Relaxed point defects in Y3ScO6 (Ia-3)

Each is one defect in a periodic cell, named by the atoms that it adds and removes. Nearby atoms may have rearranged, and its site needn't be the most stable one. Unless it was free, the lattice is the bulk crystal's, which may come from another functional.

Sc in place of one O atom (O47Sc9Y24, charge +3), loosely relaxed in r2SCAN:
80
Lattice="0 0 -10.4212 0 10.4212 0 10.4212 0 0" pbc="T T T"
Sc 5.225 5.222 -10.416
Y 7.808 7.435 -10.404
Y 2.638 8.177 -10.402
Sc 5.223 10.386 -10.409
O 6.644 3.864 -9.462
O 3.795 1.32 -9.449
O 1.452 6.547 -9.424
O 9 9.069 -9.432
O 9.408 1.363 -9.113
O 1.042 3.825 -9.114
O 6.186 6.609 -9.08
O 4.243 9.011 -9.063
O 6.558 0.926 -8.999
O 3.89 4.254 -8.995
O 9.117 6.139 -8.984
O 1.322 9.479 -8.96
Y 5.23 2.594 -8.238
Y 0.005 7.794 -8.214
Y 10.398 2.632 -7.773
Y 2.287 5.234 -7.819
Y 7.458 5.19 -7.828
Y 2.982 10.416 -7.81
Y 8.161 10.372 -7.815
Y 5.222 7.804 -7.459
O 4.384 1.346 -6.58
O 6.084 3.813 -6.564
O 9.108 4.083 -6.628
O 3.881 6.179 -6.602
O 6.567 9.419 -6.605
O 1.312 1.118 -6.461
O 0.984 6.651 -6.529
O 9.436 8.922 -6.543
O 6.64 6.506 -6.176
O 3.798 9.087 -6.171
O 9.105 1.334 -6.007
O 1.342 3.843 -6.022
Y 2.949 2.265 -5.277
Y 7.588 2.954 -5.261
Sc 5.215 5.258 -5.194
Sc 0.021 5.434 -5.231
Y 2.669 7.467 -5.176
Y 7.773 8.112 -5.181
Sc 10.42 10.094 -5.241
Sc 5.252 10.343 -5.195
Sc 0.107 2.492 -5.105
O 6.61 1.294 -4.243
O 3.873 3.906 -4.238
O 9.009 6.484 -4.215
O 1.446 9.106 -4.207
O 9.487 3.625 -3.863
O 4.261 6.633 -3.865
O 6.189 8.972 -3.865
O 3.895 0.959 -3.797
O 6.575 4.224 -3.784
O 1.327 6.189 -3.806
O 9.116 9.37 -3.802
Y 5.238 2.592 -2.91
Y 0.021 7.791 -2.894
Y 2.288 0.01 -2.566
Y 2.979 5.205 -2.598
Y 8.177 5.169 -2.558
Y 7.477 10.394 -2.602
Y 5.22 7.803 -2.213
Y 0.014 2.606 -2.002
O 9.101 0.921 -1.384
O 1.346 4.283 -1.372
O 6.563 6.153 -1.414
O 3.883 9.464 -1.407
O 6.172 1.374 -1.328
O 4.278 3.805 -1.328
O 9.467 6.611 -1.306
O 0.987 8.996 -1.304
O 6.638 9.074 -0.951
O 1.437 1.31 -0.925
O 9.012 3.88 -0.896
O 3.804 6.535 -0.95
Y 7.76 2.202 -0.017
Y 2.685 2.979 -0.014
Sc 0.03 5.268 -0.006
Sc 0 10.347 -0.01

Sc in place of one O atom (O47Sc9Y24, charge +5), loosely relaxed in r2SCAN:
80
Lattice="0 0 -10.4212 0 10.4212 0 10.4212 0 0" pbc="T T T"
Y 2.713 2.973 -10.388
Sc 5.258 5.233 -10.382
Sc 0.065 5.26 -10.416
Y 7.835 7.423 -10.415
Y 2.671 8.174 -10.409
Sc 10.419 10.348 -10.406
Sc 5.258 10.392 -10.41
O 6.671 3.841 -9.452
O 3.836 1.301 -9.427
O 1.496 6.551 -9.442
O 9.024 9.049 -9.442
O 9.434 1.341 -9.107
O 1.07 3.835 -9.105
O 6.241 6.576 -9.079
O 4.277 8.989 -9.098
O 6.59 0.903 -8.996
O 3.927 4.237 -8.951
O 9.155 6.12 -8.977
O 1.342 9.462 -8.975
Y 5.269 2.572 -8.23
Y 0.047 7.773 -8.227
Y 8.211 10.34 -7.865
Y 0.04 2.606 -7.79
Y 7.521 5.148 -7.83
Y 2.31 5.251 -7.834
Y 2.988 10.395 -7.824
Y 5.235 7.729 -7.51
O 6.628 9.344 -6.684
O 9.144 3.983 -6.582
O 3.913 6.145 -6.585
O 9.467 8.894 -6.563
O 1.334 1.136 -6.546
O 4.385 1.312 -6.513
O 6.11 3.782 -6.544
O 1.018 6.653 -6.524
O 6.668 6.47 -6.186
O 3.863 9.07 -6.172
O 1.391 3.848 -6.045
O 9.131 1.26 -5.871
Y 2.941 2.4 -5.386
Sc 5.409 10.22 -5.4
Y 7.58 2.899 -5.254
Sc 0.012 10.049 -5.299
Sc 5.263 5.266 -5.216
Sc 0.066 5.435 -5.222
Y 2.704 7.456 -5.172
Y 7.833 8.057 -5.196
Sc 0.104 2.512 -5.08
O 6.339 1.313 -4.222
O 9.059 6.481 -4.219
O 1.491 9.122 -4.201
O 3.939 3.796 -4.135
O 4.293 6.584 -3.869
O 6.227 8.958 -3.932
O 1.4 1.716 -3.781
O 9.53 3.626 -3.834
O 6.674 4.258 -3.792
O 1.361 6.182 -3.803
O 9.149 9.389 -3.829
Y 0.036 7.786 -2.909
Y 5.42 2.823 -2.779
Y 2.996 5.21 -2.561
Y 7.462 10.394 -2.618
Y 8.261 5.187 -2.537
Y 2.172 10.388 -2.459
Y 5.264 7.784 -2.243
Y 0.076 2.62 -1.986
O 3.916 9.537 -1.514
O 9.128 0.921 -1.43
O 1.391 4.273 -1.351
O 6.594 6.123 -1.419
O 6.208 1.391 -1.321
O 4.29 3.84 -1.262
O 9.514 6.621 -1.3
O 0.994 9.001 -1.309
O 3.847 6.564 -0.958
O 6.662 9.07 -0.987
O 9.061 3.87 -0.885
O 1.436 1.297 -0.836
Y 7.815 2.197 -0.005

Sc in place of one O atom (O47Sc9Y24, charge -1), loosely relaxed in r2SCAN:
80
Lattice="0 0 -10.4212 0 10.4212 0 10.4212 0 0" pbc="T T T"
Y 7.782 2.223 -10.394
Sc 0.014 5.295 -10.415
Sc 10.406 10.381 -10.404
Y 2.597 3.003 -10.348
O 3.896 1.338 -9.624
O 6.605 3.893 -9.487
O 1.437 6.586 -9.439
O 8.99 9.088 -9.426
O 9.446 1.383 -9.067
O 0.843 3.934 -9.127
O 3.884 4.432 -9.123
O 6.171 6.647 -9.119
O 4.245 9.054 -9.098
O 6.56 0.953 -9
O 9.073 6.215 -8.989
O 1.329 9.494 -8.938
Y 5.119 2.664 -8.249
Y 0.009 7.809 -8.193
Y 2.971 0.113 -7.851
Y 7.455 5.196 -7.867
Y 2.269 5.138 -7.779
Y 8.158 10.411 -7.779
Y 0.125 2.569 -7.686
Y 5.178 7.819 -7.493
O 4.532 1.258 -6.627
O 6.106 3.82 -6.589
O 9.099 4.169 -6.636
O 3.868 6.172 -6.618
O 9.373 8.898 -6.558
O 6.549 9.375 -6.644
O 0.966 6.635 -6.537
O 1.296 1.017 -6.234
O 6.624 6.507 -6.224
O 3.752 9.08 -6.208
O 9.068 1.333 -6.099
O 1.315 3.867 -5.969
Y 2.984 2.376 -5.433
Y 7.645 2.954 -5.289
Sc 5.225 5.263 -5.217
Sc 10.397 5.342 -5.247
Y 2.626 7.465 -5.203
Y 7.765 8.089 -5.202
Sc 10.378 10.109 -5.168
Sc 5.221 10.351 -5.226
Sc 0.144 2.41 -4.929
O 6.61 1.304 -4.278
O 3.938 3.929 -4.301
O 8.984 6.471 -4.224
O 1.445 9.087 -4.169
O 3.92 0.918 -3.879
O 9.448 3.708 -3.877
O 4.243 6.634 -3.895
O 6.197 8.973 -3.887
O 6.571 4.223 -3.806
O 1.318 6.188 -3.809
O 9.058 9.243 -3.764
Y 5.203 2.568 -2.95
Y 0.026 7.776 -2.892
Y 7.539 0.018 -2.653
Y 2.924 5.117 -2.651
Y 2.252 0.115 -2.624
Y 8.161 5.178 -2.578
Y 5.191 7.844 -2.259
Y 0.011 2.592 -2.001
O 6.541 6.207 -1.466
O 6.222 1.419 -1.363
O 4.268 3.797 -1.353
O 3.872 9.501 -1.443
O 9.067 0.9 -1.29
O 1.322 4.353 -1.317
O 9.419 6.645 -1.319
O 0.97 9.018 -1.3
O 3.762 6.566 -1.019
O 6.646 9.101 -1.006
O 8.964 3.9 -0.926
O 1.393 1.329 -0.848
Sc 5.183 5.244 -0.066
Sc 5.243 0.013 -0.022
Y 7.79 7.483 -0.01
Y 2.623 8.21 -0.002

Sc in place of one O atom (O47Sc9Y24, charge -3), loosely relaxed in r2SCAN:
80
Lattice="0 0 -10.4212 0 10.4212 0 10.4212 0 0" pbc="T T T"
Sc 0.002 5.293 -10.399
Sc 10.41 10.346 -10.386
Y 7.832 2.221 -10.282
Y 2.597 2.99 -10.294
O 6.501 3.902 -9.662
O 3.909 1.328 -9.626
O 1.418 6.582 -9.434
O 8.988 9.059 -9.438
O 6.563 0.766 -9.125
O 9.609 1.272 -9.062
O 0.815 3.944 -9.094
O 3.858 4.453 -9.128
O 6.151 6.637 -9.139
O 4.234 9.04 -9.112
O 9.048 6.199 -8.995
O 1.343 9.446 -8.925
Y 5.231 2.606 -8.255
Y 10.402 7.801 -8.185
Y 2.965 0.122 -7.863
Y 7.433 5.1 -7.926
Y 2.274 5.12 -7.757
Y 8.145 0.095 -7.735
Y 10.36 2.671 -7.644
Y 5.196 7.824 -7.505
O 4.555 1.237 -6.642
O 5.94 3.922 -6.591
O 3.855 6.216 -6.633
O 9.38 8.926 -6.552
O 6.562 9.388 -6.636
O 9.07 4.382 -6.515
O 0.958 6.64 -6.521
O 1.351 1.014 -6.198
O 6.636 6.528 -6.239
O 3.762 9.087 -6.209
O 9.172 1.343 -5.954
O 1.29 3.866 -5.967
Y 3.021 2.399 -5.476
Y 7.624 2.945 -5.428
Sc 5.24 5.287 -5.228
Sc 10.376 5.339 -5.218
Y 2.622 7.474 -5.207
Y 7.779 8.09 -5.212
Sc 10.404 10.117 -5.164
Sc 5.241 10.356 -5.231
Sc 0.215 2.393 -4.851
O 6.637 1.316 -4.286
O 3.944 3.947 -4.304
O 8.976 6.487 -4.179
O 1.456 9.083 -4.165
O 3.944 0.932 -3.89
O 4.214 6.651 -3.899
O 6.206 8.974 -3.898
O 9.473 3.686 -3.845
O 6.581 4.232 -3.846
O 1.318 6.214 -3.782
O 9.063 9.252 -3.759
Y 5.229 2.59 -2.963
Y 0.022 7.78 -2.877
Y 2.896 5.089 -2.662
Y 7.546 0.038 -2.643
Y 2.257 0.137 -2.641
Y 8.155 5.147 -2.58
Y 5.182 7.832 -2.282
Y 0.027 2.584 -1.956
O 6.531 6.205 -1.496
O 3.862 9.477 -1.476
O 6.232 1.434 -1.379
O 4.229 3.778 -1.369
O 9.067 0.892 -1.266
O 1.321 4.354 -1.277
O 9.409 6.638 -1.313
O 0.991 8.999 -1.307
O 3.731 6.566 -1.055
O 6.648 9.084 -1.053
O 8.969 3.892 -0.902
O 1.417 1.311 -0.836
Sc 5.248 0.009 -0.069
Sc 5.149 5.226 -0.082
Y 7.772 7.479 -0.01
Y 2.623 8.191 -0.006

Sc in place of one O atom (O47Sc9Y24, charge +2, atomic moments summing to 0.7 μB), relaxed in r2SCAN:
80
Lattice="0 0 -10.4212 0 10.4212 0 10.4212 0 0" pbc="T T T"
Sc 0.027 5.259 -10.412
Y 7.809 7.438 -10.411
Y 2.628 8.181 -10.406
Sc 5.222 10.392 -10.412
O 6.642 3.865 -9.463
O 3.799 1.323 -9.447
O 1.447 6.547 -9.422
O 9.002 9.067 -9.443
O 9.424 1.365 -9.112
O 1.025 3.818 -9.102
O 6.183 6.61 -9.084
O 4.243 9.012 -9.068
O 6.557 0.928 -9.003
O 3.892 4.254 -8.995
O 9.108 6.152 -8.979
O 1.324 9.476 -8.958
Y 5.232 2.592 -8.233
Y 0.004 7.802 -8.206
Y 2.974 0 -7.801
Y 2.279 5.223 -7.807
Y 7.46 5.191 -7.83
Y 8.167 10.38 -7.802
Y 10.406 2.61 -7.724
Y 5.215 7.804 -7.461
O 4.394 1.337 -6.589
O 6.103 3.811 -6.566
O 9.12 4.118 -6.61
O 3.883 6.179 -6.604
O 9.401 8.905 -6.563
O 6.557 9.415 -6.61
O 1.329 1.115 -6.467
O 0.982 6.648 -6.531
O 6.641 6.508 -6.187
O 3.795 9.086 -6.174
O 9.075 1.326 -6.094
O 1.379 3.848 -6.073
Y 2.955 2.302 -5.282
Y 7.619 2.946 -5.265
Sc 5.227 5.258 -5.195
Sc 0.02 5.401 -5.248
Y 2.657 7.469 -5.18
Y 7.778 8.109 -5.185
Sc 10.392 10.128 -5.236
Sc 5.25 10.35 -5.198
Sc 0.126 2.491 -5.022
O 6.621 1.294 -4.245
O 3.907 3.917 -4.246
O 9.011 6.473 -4.224
O 1.446 9.107 -4.2
O 4.254 6.631 -3.866
O 6.186 8.969 -3.866
O 3.914 0.951 -3.807
O 9.452 3.627 -3.835
O 6.581 4.226 -3.788
O 1.329 6.183 -3.809
O 9.095 9.345 -3.792
Y 5.244 2.59 -2.918
Y 0.022 7.79 -2.905
Y 2.284 0.023 -2.58
Y 2.965 5.178 -2.612
Y 8.182 5.171 -2.56
Y 7.485 10.394 -2.608
Y 5.215 7.804 -2.219
Y 0.026 2.606 -1.99
O 9.096 0.914 -1.372
O 6.557 6.154 -1.416
O 3.884 9.464 -1.407
O 6.181 1.381 -1.327
O 4.278 3.797 -1.325
O 1.345 4.303 -1.341
O 9.465 6.614 -1.306
O 0.982 8.996 -1.307
O 3.795 6.533 -0.957
O 6.634 9.075 -0.954
O 1.436 1.308 -0.904
O 9.006 3.884 -0.892
Y 7.778 2.2 -0.007
Y 2.674 2.981 -0.004
Sc 5.218 5.222 0
Sc 10.418 10.353 -0.004

Sc in place of one O atom (O47Sc9Y24, charge +4, atomic moments summing to 0.5 μB), relaxed in r2SCAN:
80
Lattice="0 0 -10.4212 0 10.4212 0 10.4212 0 0" pbc="T T T"
Y 2.723 2.973 -10.418
Sc 5.266 5.225 -10.397
Y 7.847 7.426 -10.409
Y 2.678 8.172 -10.405
Sc 0.017 10.342 -10.418
Sc 5.26 10.385 -10.407
O 3.841 1.31 -9.434
O 6.675 3.847 -9.447
O 1.502 6.54 -9.429
O 9.035 9.052 -9.429
O 9.442 1.346 -9.119
O 1.083 3.825 -9.113
O 6.244 6.584 -9.078
O 4.288 8.994 -9.085
O 6.594 0.916 -8.985
O 3.932 4.244 -8.979
O 9.164 6.125 -8.978
O 1.359 9.46 -8.976
Y 5.261 2.583 -8.22
Y 0.056 7.783 -8.219
Y 0.053 2.59 -7.794
Y 2.325 5.227 -7.821
Y 7.521 5.161 -7.826
Y 3.003 10.406 -7.822
Y 8.22 10.362 -7.837
Y 5.252 7.753 -7.492
O 6.627 9.376 -6.652
O 1.346 1.122 -6.574
O 6.116 3.805 -6.556
O 9.158 4.011 -6.584
O 3.919 6.166 -6.6
O 4.391 1.336 -6.513
O 1.026 6.646 -6.529
O 9.498 8.92 -6.541
O 6.681 6.488 -6.181
O 3.862 9.075 -6.18
O 9.121 1.287 -5.963
O 1.385 3.837 -6.002
Y 2.921 2.281 -5.286
Y 7.57 2.922 -5.253
Sc 0.036 10.102 -5.254
Sc 5.383 10.252 -5.334
Sc 5.246 5.257 -5.205
Sc 0.073 5.451 -5.228
Y 2.711 7.466 -5.179
Y 7.841 8.083 -5.191
Sc 0.048 2.557 -5.111
O 6.477 1.292 -4.236
O 3.9 3.852 -4.206
O 9.055 6.485 -4.213
O 1.493 9.107 -4.205
O 4.295 6.612 -3.869
O 6.237 8.956 -3.906
O 1.153 1.577 -3.813
O 9.469 3.621 -3.823
O 6.614 4.237 -3.782
O 1.365 6.19 -3.803
O 9.157 9.397 -3.812
Y 0.047 7.792 -2.902
Y 5.325 2.701 -2.843
Y 3.01 5.214 -2.58
Y 7.483 10.393 -2.608
Y 8.227 5.173 -2.542
Y 2.239 10.407 -2.497
Y 5.265 7.793 -2.228
Y 0.055 2.595 -1.999
O 3.923 9.49 -1.455
O 9.126 0.911 -1.405
O 1.391 4.261 -1.379
O 6.598 6.143 -1.411
O 6.207 1.383 -1.325
O 4.31 3.83 -1.297
O 9.513 6.61 -1.305
O 1.014 8.997 -1.311
O 3.849 6.55 -0.956
O 6.675 9.072 -0.969
O 1.45 1.298 -0.862
O 9.058 3.871 -0.883
Y 7.803 2.199 -0.007
Sc 0.069 5.255 -0.002

Sc in place of one O atom (O47Sc9Y24, charge -2, atomic moments summing to 0.5 μB), loosely relaxed in r2SCAN:
80
Lattice="0 0 -10.4212 0 10.4212 0 10.4212 0 0" pbc="T T T"
Y 7.8 2.209 -10.361
Sc 0.005 5.295 -10.403
Sc 10.403 10.367 -10.39
Y 2.603 2.994 -10.314
O 3.906 1.333 -9.62
O 6.57 3.898 -9.562
O 1.424 6.585 -9.432
O 8.981 9.084 -9.429
O 6.555 0.832 -9.102
O 9.514 1.344 -9.068
O 0.826 3.941 -9.105
O 3.882 4.428 -9.112
O 6.161 6.645 -9.128
O 4.233 9.045 -9.109
O 9.056 6.212 -8.993
O 1.33 9.472 -8.932
Y 5.204 2.616 -8.244
Y 10.407 7.814 -8.189
Y 2.966 0.118 -7.858
Y 7.434 5.169 -7.889
Y 2.273 5.138 -7.772
Y 8.136 0.069 -7.738
Y 0.086 2.591 -7.656
Y 5.182 7.828 -7.499
O 4.533 1.249 -6.632
O 5.998 3.909 -6.587
O 9.093 4.264 -6.592
O 3.858 6.2 -6.625
O 9.372 8.92 -6.557
O 6.549 9.384 -6.639
O 0.954 6.639 -6.532
O 1.339 1.013 -6.217
O 6.633 6.529 -6.237
O 3.754 9.083 -6.209
O 9.16 1.331 -6.001
O 1.309 3.869 -5.964
Y 3.005 2.392 -5.449
Y 7.626 2.932 -5.393
Sc 5.235 5.28 -5.219
Sc 10.379 5.337 -5.245
Y 2.621 7.468 -5.204
Y 7.773 8.095 -5.209
Sc 10.4 10.111 -5.168
Sc 5.231 10.356 -5.228
Sc 0.184 2.399 -4.874
O 6.626 1.306 -4.28
O 3.942 3.944 -4.3
O 8.978 6.476 -4.208
O 1.454 9.082 -4.163
O 3.934 0.929 -3.884
O 9.454 3.688 -3.861
O 4.22 6.646 -3.892
O 6.199 8.971 -3.894
O 6.578 4.226 -3.839
O 1.312 6.193 -3.799
O 9.063 9.247 -3.762
Y 5.221 2.585 -2.962
Y 0.023 7.775 -2.885
Y 7.54 0.023 -2.652
Y 2.908 5.102 -2.654
Y 2.253 0.128 -2.632
Y 8.157 5.156 -2.586
Y 5.184 7.832 -2.27
Y 0.025 2.593 -1.973
O 6.536 6.199 -1.479
O 3.861 9.481 -1.464
O 6.23 1.429 -1.379
O 4.256 3.788 -1.357
O 9.066 0.896 -1.285
O 1.323 4.357 -1.288
O 9.412 6.639 -1.318
O 0.972 9.01 -1.301
O 3.749 6.561 -1.027
O 6.643 9.09 -1.038
O 8.965 3.894 -0.913
O 1.403 1.321 -0.834
Sc 5.24 0.005 -0.052
Sc 5.169 5.228 -0.069
Y 7.781 7.486 -0.012
Y 2.617 8.2 -0.006
